Relaxed structures: Pa-3 MgTe2(100) on Fm-3m PbTe(100)

2 cells of MgTe2(100) on 5 of PbTe(100), with [01-1] along [01-3]; the film is strained by +3.3% and +3.3% in the plane and −1.9% along its normal. The learned potential PET-MAD placed the film on the substrate, for up to three pairs of terminations. DFT then relaxed up to 6 Å on each side of the interface, with the rest of the substrate held and the rest of the film rigid, and the same atoms of each slab alone.

The interface (28 Mg, 35 Pb and 91 Te atoms), relaxed in r2SCAN+rVV10:
154
Lattice="4.6017 9.2034 0 -9.2034 4.6017 0 0 0 60.48" pbc="T T F"
Te -2.306 2.303 7.802
Te -6.907 6.905 7.802
Te -2.306 6.905 7.802
Te 2.296 6.905 7.802
Te -2.306 11.506 7.802
Pb -0.006 0.011 7.952
Pb -4.607 4.613 7.952
Pb -0.006 4.613 7.952
Pb -4.607 9.214 7.952
Pb -0.006 9.214 7.952
Pb -2.298 2.302 10.924
Pb -6.9 6.903 10.924
Pb -2.298 6.903 10.924
Pb 2.304 6.903 10.924
Pb -2.298 11.505 10.924
Te -4.602 4.597 11.023
Te 0 4.597 11.023
Te -4.602 9.199 11.023
Te 0 9.199 11.023
Te -4.602 13.801 11.023
Pb 0 0 14.317
Te -2.301 2.301 14.317
Pb -4.602 4.602 14.317
Pb 0 4.602 14.317
Te -6.902 6.902 14.317
Te -2.301 6.902 14.317
Te 2.301 6.902 14.317
Pb -4.602 9.203 14.317
Pb 0 9.203 14.317
Te -2.301 11.504 14.317
Te 0 0 17.57
Pb -2.301 2.301 17.57
Te -4.602 4.602 17.57
Te 0 4.602 17.57
Pb -6.902 6.902 17.57
Pb -2.301 6.902 17.57
Pb 2.301 6.902 17.57
Te -4.602 9.203 17.57
Te 0 9.203 17.57
Pb -2.301 11.504 17.57
Pb 0 0 20.824
Te -2.301 2.301 20.824
Pb -4.602 4.602 20.824
Pb 0 4.602 20.824
Te -6.902 6.902 20.824
Te -2.301 6.902 20.824
Te 2.301 6.902 20.824
Pb -4.602 9.203 20.824
Pb 0 9.203 20.824
Te -2.301 11.504 20.824
Te -9.18 4.596 24.116
Te -4.597 4.614 24.119
Te -0.017 4.598 24.109
Pb 2.294 6.885 24.081
Te -4.576 9.221 24.126
Te 0.011 9.168 24.103
Pb -2.264 11.501 24.132
Pb -2.332 2.283 24.176
Pb -6.887 6.943 24.197
Pb -2.335 6.909 24.197
Pb 0.017 0.047 27.183
Pb -0.131 4.567 27.225
Te 2.351 6.856 27.217
Te -2.302 2.222 27.279
Pb -4.692 4.694 27.31
Te -6.913 6.976 27.332
Pb 0.025 9.118 27.263
Pb -4.546 9.311 27.315
Te -2.195 11.513 27.26
Te -2.326 6.921 27.424
Te 0.984 7.421 30.149
Te -4.042 11.071 30.272
Te -1.742 4.425 30.42
Te -5.653 4.914 30.521
Mg 3.437 8.767 31.25
Mg 1.079 4.551 31.282
Mg -3.402 6.681 31.371
Mg -1.254 11.317 31.368
Te -7.986 6 31.646
Te -2.781 2.18 31.752
Te -5.226 9.079 31.845
Te -1.067 8.411 31.892
Te 0 4.899 33.86
Te -4.098 5.621 33.888
Te 2.827 7.903 33.883
Te -2.346 11.81 33.926
Mg -2.426 3.172 34.564
Mg -7.061 5.559 34.564
Mg -0.147 7.841 34.611
Mg -4.724 10.066 34.62
Te -0.747 0.794 35.392
Te -3.048 7.697 35.392
Te -7.141 8.455 35.39
Te -0.238 10.756 35.39
Te -1.899 4.247 37.3
Te -5.993 5 37.303
Te 0.91 7.301 37.303
Te -4.2 11.149 37.3
Mg 1.027 4.365 38.071
Mg -3.575 6.671 38.078
Mg 3.328 8.972 38.078
Mg -1.274 11.268 38.071
Te -2.944 2.188 38.842
Te -8.056 6.032 38.848
Te -1.153 8.333 38.848
Te -5.245 9.091 38.842
Te -0.003 4.88 40.752
Te -4.092 5.637 40.759
Te 2.81 7.938 40.759
Te -2.304 11.783 40.752
Mg -2.418 3.215 41.524
Mg -7.02 5.515 41.527
Mg -0.118 7.816 41.527
Mg -4.719 10.118 41.524
Te -0.747 0.794 42.3
Te -3.048 7.697 42.3
Te -7.141 8.455 42.298
Te -0.238 10.756 42.298
Te -1.899 4.247 44.208
Te -5.993 5 44.211
Te 0.91 7.301 44.211
Te -4.2 11.149 44.208
Mg 1.027 4.365 44.978
Mg -3.575 6.671 44.986
Mg 3.328 8.972 44.986
Mg -1.274 11.268 44.978
Te -2.944 2.188 45.749
Te -5.245 9.091 45.749
Te -8.056 6.032 45.756
Te -1.153 8.333 45.756
Te -0.003 4.88 47.66
Te -4.092 5.637 47.667
Te 2.81 7.938 47.667
Te -2.304 11.783 47.66
Mg -2.402 3.276 48.47
Mg -6.974 5.485 48.473
Mg -0.071 7.786 48.473
Mg -4.702 10.179 48.47
Te -0.717 0.829 49.129
Te -3.018 7.732 49.129
Te -7.093 8.452 49.129
Te -0.19 10.753 49.129
Te -2.003 4.223 51.28
Te -6.087 4.971 51.285
Te 0.816 7.272 51.285
Te -4.304 11.125 51.28
Mg 1.019 4.204 51.68
Mg -3.678 6.797 51.679
Mg 3.225 9.098 51.679
Mg -1.282 11.106 51.68
Te -3.085 2.066 52.696
Te -8.248 6.042 52.7
Te -1.346 8.343 52.7
Te -5.386 8.969 52.696

The strained slab of Pa-3 MgTe2(100) alone (28 Mg and 56 Te atoms), relaxed in r2SCAN+rVV10:
84
Lattice="4.6017 9.2034 0 -9.2034 4.6017 0 0 0 35.84" pbc="T T F"
Te -1.716 4.351 6.713
Te -5.78 5.032 6.716
Te 1.122 7.332 6.715
Te -4.018 11.254 6.714
Mg 1.072 4.577 7.745
Mg -3.412 6.522 7.746
Mg 3.489 8.823 7.745
Mg -1.229 11.48 7.745
Te -2.808 2.227 8.155
Te -7.929 6.077 8.156
Te -1.026 8.377 8.156
Te -5.109 9.128 8.155
Te -0.004 4.915 10.311
Te -4.071 5.612 10.314
Te 2.832 7.913 10.314
Te -2.305 11.817 10.311
Mg -2.4 3.174 10.971
Mg -7.031 5.565 10.972
Mg -0.128 7.866 10.972
Mg -4.7 10.077 10.971
Te -0.717 0.807 11.786
Te -3.018 7.71 11.786
Te -7.111 8.468 11.784
Te -0.208 10.769 11.784
Te -1.869 4.26 13.694
Te -5.962 5.014 13.698
Te 0.94 7.315 13.698
Te -4.17 11.163 13.694
Mg 1.058 4.378 14.465
Mg -3.545 6.685 14.472
Mg 3.358 8.986 14.472
Mg -1.243 11.281 14.465
Te -2.914 2.202 15.236
Te -8.026 6.046 15.242
Te -1.123 8.347 15.242
Te -5.215 9.104 15.236
Te 0.027 4.894 17.146
Te -2.273 11.796 17.146
Te -4.062 5.65 17.153
Te 2.841 7.951 17.153
Mg -2.388 3.228 17.918
Mg -6.99 5.528 17.922
Mg -0.088 7.829 17.922
Mg -4.688 10.131 17.918
Te -0.717 0.807 18.694
Te -3.018 7.71 18.694
Te -7.111 8.468 18.692
Te -0.208 10.769 18.692
Te -1.869 4.26 20.602
Te -5.962 5.014 20.605
Te 0.94 7.315 20.605
Te -4.17 11.163 20.602
Mg 1.058 4.378 21.372
Mg -3.545 6.685 21.38
Mg 3.358 8.986 21.38
Mg -1.243 11.281 21.372
Te -2.914 2.202 22.143
Te -8.026 6.046 22.15
Te -1.123 8.347 22.15
Te -5.215 9.104 22.143
Te 0.027 4.894 24.054
Te -4.062 5.65 24.061
Te 2.841 7.951 24.061
Te -2.273 11.796 24.054
Mg -2.371 3.29 24.864
Mg -6.944 5.498 24.867
Mg -0.041 7.799 24.867
Mg -4.672 10.192 24.864
Te -0.687 0.842 25.523
Te -2.988 7.745 25.523
Te -7.063 8.465 25.523
Te -0.16 10.766 25.523
Te -1.973 4.236 27.675
Te -6.056 4.984 27.68
Te 0.846 7.285 27.68
Te -4.273 11.138 27.675
Mg 1.049 4.217 28.074
Mg -3.648 6.81 28.073
Mg 3.255 9.111 28.073
Mg -1.252 11.119 28.074
Te -3.055 2.08 29.09
Te -8.218 6.056 29.094
Te -1.316 8.356 29.094
Te -5.356 8.982 29.09
